Relaxed structures: amorphous As36Ge31Se33

A learned potential made each cell by melting and quenching, and DFT then relaxed it at 0 K.

A cell of the glass, with its volume free (As36Ge31Se33), relaxed in r2SCAN+rVV10:
100
Lattice="13.6948 0 0 0 13.6948 0 0 0 13.6948" pbc="T T T"
Ge 9.629 9.232 0.317
As 6.372 1.305 0.454
Se 11.037 3.4 0.459
Ge 13.527 13.447 0.502
As 0.563 9.855 0.632
As 11.006 7.238 0.887
As 3.02 3.417 1.057
As 2.548 5.854 1.185
Se 5.506 7.827 1.194
Ge 6.258 10.216 1.152
Se 0.206 5.321 1.267
Ge 11.063 13.155 1.314
As 7.111 3.354 1.669
Se 7.601 13.288 1.68
Se 8.93 6.23 1.909
As 12.236 10.389 2.044
Se 1.48 13.028 2.22
As 8.574 10.204 2.298
Ge 4.863 3.291 2.697
As 12.26 8.066 2.921
Se 11.762 1.158 2.966
Se 4.853 10.814 3.217
Ge 8.568 8.017 3.386
Ge 4.814 8.422 3.365
Se 4.557 1.043 3.617
Ge 0.042 4.717 3.567
Ge 3.091 6.546 3.57
Ge 0.206 11.57 3.592
Ge 6.743 0.079 3.876
Se 1.272 2.704 3.93
Se 11.439 4.239 4.051
Se 1.777 9.994 4.452
As 4.63 4.87 4.578
Se 8.107 1.867 4.667
Ge 10.282 0.852 4.783
As 0.883 6.681 4.797
As 10.668 8.341 4.756
As 6.636 7.712 4.9
Se 10.19 12.128 5.089
Ge 6.437 11.806 5.511
Ge 2.718 3.692 5.555
Ge 10.846 5.962 5.577
Se 8.551 5.322 5.815
Se 0.139 12.677 5.956
As 7.515 9.627 6.144
Se 4.291 12.397 6.533
Se 1.476 5.372 6.706
Ge 1.181 10.493 6.717
Se 3.843 8.44 7.028
Ge 11.575 12.794 6.952
As 5.603 2.181 7.081
As 10.834 1.421 7.165
As 3.149 1.932 7.165
As 12.927 2.812 7.198
Se 13.091 9.101 7.402
Se 7.774 12.713 7.468
As 11.678 4.849 7.836
Ge 5.975 8.902 7.919
As 5.081 5.371 8.077
Ge 8.503 6.182 8.056
Ge 5.71 13.657 8.07
Se 9.913 8.094 8.411
Ge 3.17 10.551 8.392
As 9.521 4.178 8.996
As 6.202 3.399 9.13
Se 11.236 11.927 9.097
Ge 2.588 3.109 9.23
As 6.538 6.909 9.287
As 3.007 5.575 9.383
As 13.071 6.15 9.382
Ge 13.215 10.446 9.509
Ge 0.199 2.545 9.558
Se 5.632 10.549 9.639
Se 2.099 12.799 9.632
Ge 10.989 7.076 10.318
Se 2.246 9.173 10.472
As 5.192 13.693 10.538
As 4.526 2.42 10.656
As 7.731 0.09 10.785
Ge 13.494 0.445 10.875
As 8.513 10.196 10.939
Se 11.031 1.502 11.002
As 13.593 4.474 11.096
As 9.548 5.277 11.182
As 12.015 9.041 11.349
Ge 2.153 11.38 11.536
Se 3.592 5.893 11.691
Ge 4.619 9.17 11.669
Ge 11.377 3.784 11.854
As 10.56 10.791 12.315
As 7.973 1.916 12.387
Se 7.947 8.37 12.435
Se 7.668 11.987 12.373
As 13.667 11.523 12.627
Ge 4.453 3.936 12.763
Se 0.783 1.508 12.873
Se 4.06 11.273 12.92
As 13.325 7.937 13.055
Ge 10.186 1.261 13.362
Se 6.562 4.754 13.479

A cell of the glass, with its volume free (As36Ge31Se33), relaxed in r2SCAN+rVV10:
100
Lattice="13.8406 0 0 0 13.8406 0 0 0 13.8406" pbc="T T T"
Se 0.833 13.112 0.01
As 6.27 3.016 0.324
Ge 13.81 11.018 0.743
Ge 1.86 9.296 0.782
Ge 8.491 2.207 0.91
Se 1.892 2.476 0.871
As 7.726 9.711 0.887
Se 13.269 4.976 0.965
Ge 13.136 7.411 1.079
Ge 6.24 5.264 1.312
Se 3.842 10.581 1.254
Se 3.906 5.564 1.678
As 9.626 6.215 1.667
Ge 10.581 10.345 1.655
Ge 0.743 0.669 1.974
As 5.383 1.76 2.247
As 12.228 1.334 2.329
Ge 3.491 3.35 2.418
Se 1.352 7.767 2.61
As 11.145 7.936 2.571
As 6.869 8.627 2.944
Se 12.655 11.232 2.869
As 7.667 6.25 3.13
Ge 8.79 1.922 3.373
Se 8.904 13.409 3.574
As 2.463 0.128 3.677
Ge 11.372 13.269 3.927
Ge 4.227 9.886 4.019
Se 1.977 11.577 4.009
Se 6.651 2.723 4.074
As 12.622 3.013 4.116
As 8.77 9.518 4.353
As 10.23 3.603 4.505
Se 3.21 3.305 4.763
Ge 11.308 6.543 4.764
Ge 0.512 9.044 4.765
Se 5.598 11.716 4.989
As 1.704 5.099 5.648
As 12.717 1.095 5.67
As 1.34 0.862 5.829
Se 9.401 7.769 5.843
As 5.761 6.768 5.952
Se 13.315 7.283 6.074
Se 2.708 8.904 6.102
Ge 7.205 10.334 6.064
Ge 1.168 12.288 6.218
Ge 3.387 6.672 6.636
Se 12.77 11.432 6.607
Se 4.81 1.551 6.864
Ge 10.212 3.026 6.948
Se 8.49 1.315 7.009
As 6.478 4.793 7.194
As 5.912 8.739 7.509
As 8.547 11.832 7.499
As 1.307 3.823 7.772
Se 10.456 5.268 7.836
As 12.252 2.008 7.906
Se 2.618 12.007 8.056
Ge 3.535 2.871 8.437
As 6.571 1.259 8.486
As 6.385 12.56 8.48
Ge 8.244 5.819 8.583
Ge 1.468 0.268 8.727
Ge 11.143 13.626 8.72
Ge 13.201 10.804 8.871
As 3.75 6.684 9.087
Ge 9.017 10.005 9.106
As 1.248 9.24 9.193
As 5.083 4.651 9.256
As 7.426 8.08 9.327
Ge 1.631 5.569 9.531
As 13.656 7.233 9.633
Se 11.325 9.475 9.557
Se 3.176 1.266 10.214
Se 13.28 12.907 10.153
Se 10.117 1.328 10.545
Se 8.073 4.306 10.502
As 4.16 10.71 10.617
Se 12.188 4.281 10.886
Ge 7.017 12.594 10.869
As 1.793 10.25 11.399
Se 8.485 10.754 11.418
As 7.945 0.914 11.591
Se 1.823 4.303 11.581
As 5.067 8.626 11.575
Ge 10.948 11.87 11.622
Ge 10.022 4.895 11.669
Se 10.095 7.265 11.997
As 13.575 7.693 12.078
As 5.058 12.296 12.354
Ge 11.785 1.617 12.452
Ge 13.709 5.314 12.506
As 2.25 8.075 12.503
Se 6.536 6.388 13.074
Se 11.938 10.149 13.217
Ge 5.596 10.089 13.384
Se 10.33 3.403 13.667
Se 10.755 13.444 13.733
Ge 8.478 7.519 13.795
As 8.393 13.771 13.82

A cell of the glass, with its volume free (As36Ge31Se33), relaxed in r2SCAN+rVV10:
100
Lattice="13.8157 0 0 0 13.8157 0 0 0 13.8157" pbc="T T T"
Ge 7.534 4.086 0.097
Se 1.534 4.632 0.234
Se 9.803 0.521 0.315
As 9.117 5.95 0.3
As 6.341 8.443 0.309
As 12.088 10.959 0.573
Ge 13.504 12.963 0.593
As 8.771 8.919 0.787
Ge 11.177 4.645 1.083
Ge 1.12 2.481 1.25
As 2.714 10.495 1.301
Se 3.586 1.809 1.388
Se 8.34 11.239 1.467
As 12.887 6.366 1.712
Ge 4.935 3.771 1.89
Se 7.131 2.769 2.045
Se 3.122 6.991 2.176
As 0.582 9.732 2.559
Se 10.827 2.841 2.658
Se 13.595 13.569 2.945
As 3.516 11.978 3.118
As 8.045 6.126 3.163
As 9.077 8.363 3.206
Ge 11.465 7.68 3.328
Ge 4.158 5.436 3.66
Se 5.972 9.118 3.722
Ge 1.149 11.79 3.81
Ge 2.123 8.358 3.85
Se 7.286 0.058 4.048
As 0.878 3.122 4.015
Ge 12.285 3.564 4.381
Ge 6.074 6.844 4.498
Ge 3.902 9.981 4.522
As 9.575 0.57 4.729
Se 12.377 9.266 4.726
Se 10.531 12.184 4.681
As 11.408 5.741 4.946
Ge 2.262 4.875 5.167
As 9.06 5.194 5.202
Se 3.626 0.552 5.326
As 0.976 6.972 5.541
As 8.711 10.934 5.662
As 0.442 1.428 5.855
Se 6.268 3.345 5.973
Se 0.849 11.758 6.224
As 7.084 12.788 6.19
As 9.007 7.393 6.35
As 11.877 2.199 6.361
Se 4.498 10.687 6.724
Ge 3.033 12.546 6.848
Ge 4.302 2.272 6.88
As 6.609 7.305 6.897
As 8.699 0.611 7.052
Se 2.507 7.757 7.218
As 12.252 6.149 7.262
As 2.943 4.224 7.434
Ge 6.609 4.966 7.726
Ge 0.944 2.869 7.868
Se 9.462 10.688 7.928
As 10.348 12.936 8.131
As 12.474 3.815 8.199
As 10.064 6.532 8.407
Se 8.972 4.306 8.491
Se 4.992 1.364 8.95
Ge 3.235 13.516 9.129
Ge 1.57 8.303 9.352
Se 6.545 11.647 9.538
Ge 1.272 1.083 9.696
Se 1.447 10.679 9.722
Se 13.228 13.42 9.672
Se 13.143 7.638 9.861
As 5.568 4.905 9.998
As 5.399 7.379 10.044
As 9.432 13.612 10.374
Se 2.484 5.028 10.523
As 11.584 1.046 10.682
Ge 7.912 4.747 10.734
Ge 4.654 12.372 10.798
Ge 3.096 7.26 10.99
As 9.728 11.352 11.352
Ge 7.424 10.562 11.493
As 9.134 6.626 11.717
Ge 0.437 4.254 11.82
Ge 7.075 8.069 11.781
Se 4.172 10.309 11.912
Se 8.036 2.753 11.989
Se 1.533 1.351 12.057
Ge 13.783 6.732 12.065
Ge 1.132 10.355 12.118
Se 12.568 10.514 12.078
Se 5.413 0.119 12.386
Ge 3.927 2.176 12.514
Se 11.754 3.411 12.948
As 1.877 8.079 12.961
Ge 11.973 0.938 13.178
As 1.946 12.257 13.537
As 5.979 10.864 13.561
Se 5.358 5.079 13.737
Se 12.16 7.659 13.657
Ge 9.946 12.028 13.718

A cell of the glass, with its volume free (As36Ge31Se33), relaxed in r2SCAN+rVV10:
100
Lattice="13.777 0 0 0 13.777 0 0 0 13.777" pbc="T T T"
Se 12.019 0.536 0.009
Ge 0.59 7.006 0.04
As 12.271 10.081 0.022
As 8.31 3.934 0.401
As 0.64 4.484 0.408
Ge 7.625 12.478 0.382
Se 2.593 8.296 0.458
As 2.602 1.341 0.718
Ge 11.979 4.07 0.948
Ge 6.582 2.276 0.981
Se 10.704 6.1 0.959
Se 8.372 0.703 1.426
As 4.076 11.843 1.354
As 12.865 8.267 1.585
As 2.661 3.649 1.827
Se 7.707 10.686 1.915
Se 0.919 11.744 1.979
Ge 1.267 9.348 2.182
Se 3.766 0.136 2.529
Se 7.397 6.301 2.689
Se 11.053 12.167 2.815
As 11.594 2.608 2.893
Se 5.543 2.635 3.134
Ge 9.814 6.057 3.257
Ge 5.764 11.338 3.305
As 5.182 8.801 3.533
As 1.729 2.464 3.795
Se 13.404 6.018 3.798
Se 10.391 8.386 3.804
Ge 13.193 11.985 3.806
Ge 6.075 4.811 4.004
As 9.751 3.649 4.134
Ge 2.861 9.269 4.141
Ge 13.394 3.605 4.184
As 3.808 5.815 4.364
Ge 10.103 12.669 4.939
Se 13.304 0.3 5.072
As 8.867 0.965 5.061
Se 2.925 11.417 5.082
Se 8.316 10.983 5.327
Ge 2.685 3.913 5.567
As 12.935 10.323 5.577
Ge 5.805 8.381 5.91
Ge 0.002 6.521 6.069
Ge 10.012 8.33 6.127
Ge 6.891 13.241 6.053
Se 3.348 0.447 6.244
Se 6.965 4.346 6.18
As 2.138 7.994 6.205
As 6.015 2.146 6.357
Se 7.87 7.131 6.446
As 12.889 3.088 6.51
As 10.521 3.936 6.51
As 4.155 6.634 6.672
Ge 1.175 11.215 6.667
As 11.478 11.902 6.874
Ge 1.104 13.687 6.884
As 9.786 1.647 7.214
As 0.897 4.649 7.271
Se 11.864 7.227 7.337
As 3.779 2.534 7.353
Se 5.796 10.249 7.424
As 9.514 10.422 7.36
As 1.663 9.348 8.207
Se 7.643 13.185 8.369
Ge 7.535 1.885 8.489
Ge 3.961 9.989 8.889
As 1.169 0.907 9.132
Se 5.655 4.999 9.302
As 12.568 1.06 9.738
Se 3.85 12.238 9.703
As 1.47 12.314 9.894
Se 8.351 7.579 9.974
As 11.724 9.896 10.003
Se 9.445 4.002 10.392
Se 2.171 4.492 10.527
Ge 7.563 5.364 10.641
Se 4.417 8.385 10.643
As 10.755 12.047 10.757
As 12.809 3.202 10.914
Se 7.499 10.89 10.855
Se 5.016 1.704 11.051
Ge 4.376 3.99 11.053
Se 11.687 6.275 11.233
Ge 6.65 8.775 11.345
As 0.134 7.245 11.386
Ge 10.402 8.285 11.356
As 13.527 9.648 11.648
Ge 12.651 13.348 11.723
As 8.97 2.441 12.213
Ge 1.204 2.897 12.16
Se 1.142 12.73 12.23
Ge 9.217 11.314 12.57
Ge 11.374 2.63 12.807
Ge 6.903 5.557 12.99
Se 4.616 5.012 13.184
As 5.356 12.545 13.17
Ge 4.819 1.16 13.377
Se 6.892 7.893 13.549
As 9.96 9.178 13.59

A cell of the glass, with its volume free (As36Ge31Se33), relaxed in r2SCAN+rVV10:
100
Lattice="13.8407 0 0 0 13.8407 0 0 0 13.8407" pbc="T T T"
As 2.467 8.195 0.113
Se 12.249 4.882 0.22
As 12.478 8.727 0.153
Ge 4.564 6.881 0.34
As 13.166 12.362 0.57
Ge 7.036 10.181 0.656
As 9.571 0.221 0.949
Ge 7.512 4.171 0.879
Se 2.215 3.841 0.984
As 3.926 9.778 1.288
Ge 12.917 6.782 1.52
Se 8.788 6.302 1.676
As 12.29 10.371 1.911
Se 8.922 2.225 2.192
As 1.398 7.369 2.209
As 2.203 11.179 2.234
Se 5.115 2.03 2.463
Se 5.044 6.224 2.54
Se 1.732 0.346 2.631
Ge 1.137 2.649 2.765
Se 12.627 2.473 2.857
Se 7.154 9.417 2.972
Ge 4.943 8.521 3.149
As 0.541 9.56 3.091
Se 7.309 12.714 3.106
Ge 7.135 1.19 3.43
As 3.944 0.194 3.51
As 11.434 6.417 3.463
As 10.666 8.743 3.903
Se 10.423 0.019 4.699
Se 2.12 3.56 4.739
Se 9.924 3.894 4.913
Ge 12.305 3.413 5.032
As 13.185 5.781 5.081
Se 7.567 6.514 5.087
Se 3.609 8.865 5.081
Ge 8.792 12.018 5.071
Ge 3.252 1.545 5.436
Ge 8.752 8.703 5.665
As 13.717 13.636 5.846
Ge 7.069 1.47 5.904
As 12.153 9.336 5.879
Ge 5.465 11.449 5.949
As 5.653 5.873 6.279
Se 5.048 2.371 6.757
Ge 9.047 2.715 6.786
Ge 10.691 0.842 6.906
Se 7.325 13.129 6.899
As 12.902 1.882 6.971
As 11.602 5.949 7.005
Ge 1.96 0.193 7.086
Ge 4.747 8.052 7.096
Ge 12.569 11.726 7.102
Se 3.123 11.907 7.195
As 10.565 8.152 7.372
As 0.872 8.629 7.455
Se 6.296 9.808 7.614
Ge 13.429 6.718 8.345
Se 10.762 12.748 8.336
Se 1.175 4.892 8.396
Ge 6.617 5.086 8.442
Se 8.932 4.442 8.488
As 2.902 8.301 8.798
Ge 0.154 10.586 8.881
Se 2.075 1.421 9.176
Ge 2.415 11.462 9.538
As 5.486 3.328 9.775
As 8.96 1.427 10.032
Ge 2.344 6.23 9.968
Se 6.31 6.923 9.988
Se 5.25 13.556 10.282
Se 12.333 3.57 10.431
As 12.238 6.853 10.504
As 11.198 9.105 10.52
Ge 2.886 13.556 10.654
Ge 4.599 5.393 10.752
Se 3.919 10.139 10.874
As 13.107 0.146 11.029
Ge 11.147 1.651 11.235
As 13.299 10.142 11.247
Se 8.68 13.164 11.157
Ge 7.484 3.057 11.271
As 5.88 11.506 11.336
As 0.603 6.829 11.715
Ge 13.68 4.546 12.203
As 12.046 12.073 12.213
As 1.721 3.044 12.571
As 8.957 4.503 12.647
Ge 10.298 8.677 12.869
Se 6.361 1.879 13.055
Se 4.8 4.841 13.052
Se 6.41 8.253 13.077
As 2.449 13.72 13.121
As 0.285 1.086 13.161
Ge 7.642 13.743 13.248
Ge 8.6 6.854 13.269
Se 10.809 1.974 13.577
Se 9.22 10.687 13.666
As 1.454 11.451 13.692
As 5.759 12.201 13.773

A cell of the glass, with its volume free (As36Ge31Se33), relaxed in r2SCAN+rVV10:
100
Lattice="13.9421 0 0 0 13.9421 0 0 0 13.9421" pbc="T T T"
Se 9.2 10.736 0.011
As 8.17 3.188 0.065
Ge 7.844 12.783 0.156
Ge 5.093 1.109 0.491
Se 13.628 0.068 0.655
Se 7.139 7.348 0.67
Ge 4.82 8.01 0.741
As 1.341 6.543 0.93
Se 4.845 3.641 1.174
Se 1.263 3.248 1.344
As 12.197 8.622 1.637
As 10.049 3.415 1.685
Se 9.36 13.826 1.838
As 9.813 5.867 1.898
As 2.136 10.466 1.888
Ge 1.38 0.937 2.013
Ge 0.662 8.597 2.138
Ge 12.879 12.104 2.081
Se 3.564 0.045 2.154
As 12.149 6.237 2.569
As 2.628 6.073 2.989
Ge 3.174 3.549 3.064
As 4.61 7.498 3.079
As 9.24 9.902 3.25
Se 0.896 11.716 3.506
Ge 8.784 12.362 3.647
Se 12.267 0.143 3.746
Se 7.396 2.79 3.658
Ge 3.871 9.86 3.736
As 11.666 9.857 3.766
Se 6.388 12.077 3.898
Ge 0.442 1.219 4.296
Ge 1.177 7.651 4.413
As 7.406 4.974 4.648
Ge 11.717 7.512 4.614
As 11.152 2.854 5.183
As 13.565 3.444 5.174
As 5.552 13.726 5.425
Ge 7.485 1.251 5.497
Ge 8.752 9.151 5.526
Se 5.229 5.042 5.689
Se 6.394 8.796 5.723
Se 2.6 8.989 5.669
Se 1.919 0.097 5.798
Ge 11.328 0.518 5.946
As 9.141 13.403 5.855
Se 9.84 7.091 5.962
Se 13.517 6.959 6.063
Ge 8.317 4.32 6.886
Ge 5.895 6.876 7.125
Se 10.692 4.025 7.221
As 9.659 10.762 7.175
Se 2.325 3.963 7.5
Se 7.177 2.341 7.578
Ge 0.134 3.053 7.572
Se 4.16 11.507 7.567
As 12.613 13.103 7.574
Ge 0.611 0.628 7.68
Ge 6.208 12.753 7.693
Se 7.807 6.097 8.39
As 7.532 10.66 8.361
Se 0.431 10.262 8.512
As 3.9 6.975 8.666
As 10.38 9.12 8.902
Se 9.544 13.898 9.615
Se 1.637 13.833 9.737
Ge 5.62 0.181 9.809
Ge 2.759 3.82 9.833
Ge 13.072 3.77 9.808
Ge 4.113 10.703 9.784
Ge 11.899 13.718 9.848
Ge 12.45 9.967 9.943
Se 4.768 5.089 9.961
As 0.974 7.101 10.141
Ge 1.729 11.181 10.267
Ge 3.475 1.434 10.393
Se 11.266 5.263 10.36
As 8.987 10.552 10.386
As 4.662 8.405 10.516
As 9.308 3.844 10.605
Se 12.735 1.736 11.051
As 0.922 4.818 11.207
Se 7.969 8.531 11.188
Se 5.316 12.202 11.239
Se 6.874 1.559 11.351
As 12.889 8.063 11.453
As 12.174 11.868 11.519
As 2.394 8.444 11.696
Ge 8.849 0.186 11.952
As 0.529 11.713 12.339
As 10.011 2.431 12.494
As 8.329 5.232 12.529
Se 3.067 1.093 12.768
As 0.028 9.451 13.108
As 3.216 6.745 13.294
Ge 2.953 3.625 13.393
As 10.51 6 13.401
Ge 7.409 9.328 13.356
As 11.67 3.805 13.743
Se 5.234 10.244 13.843
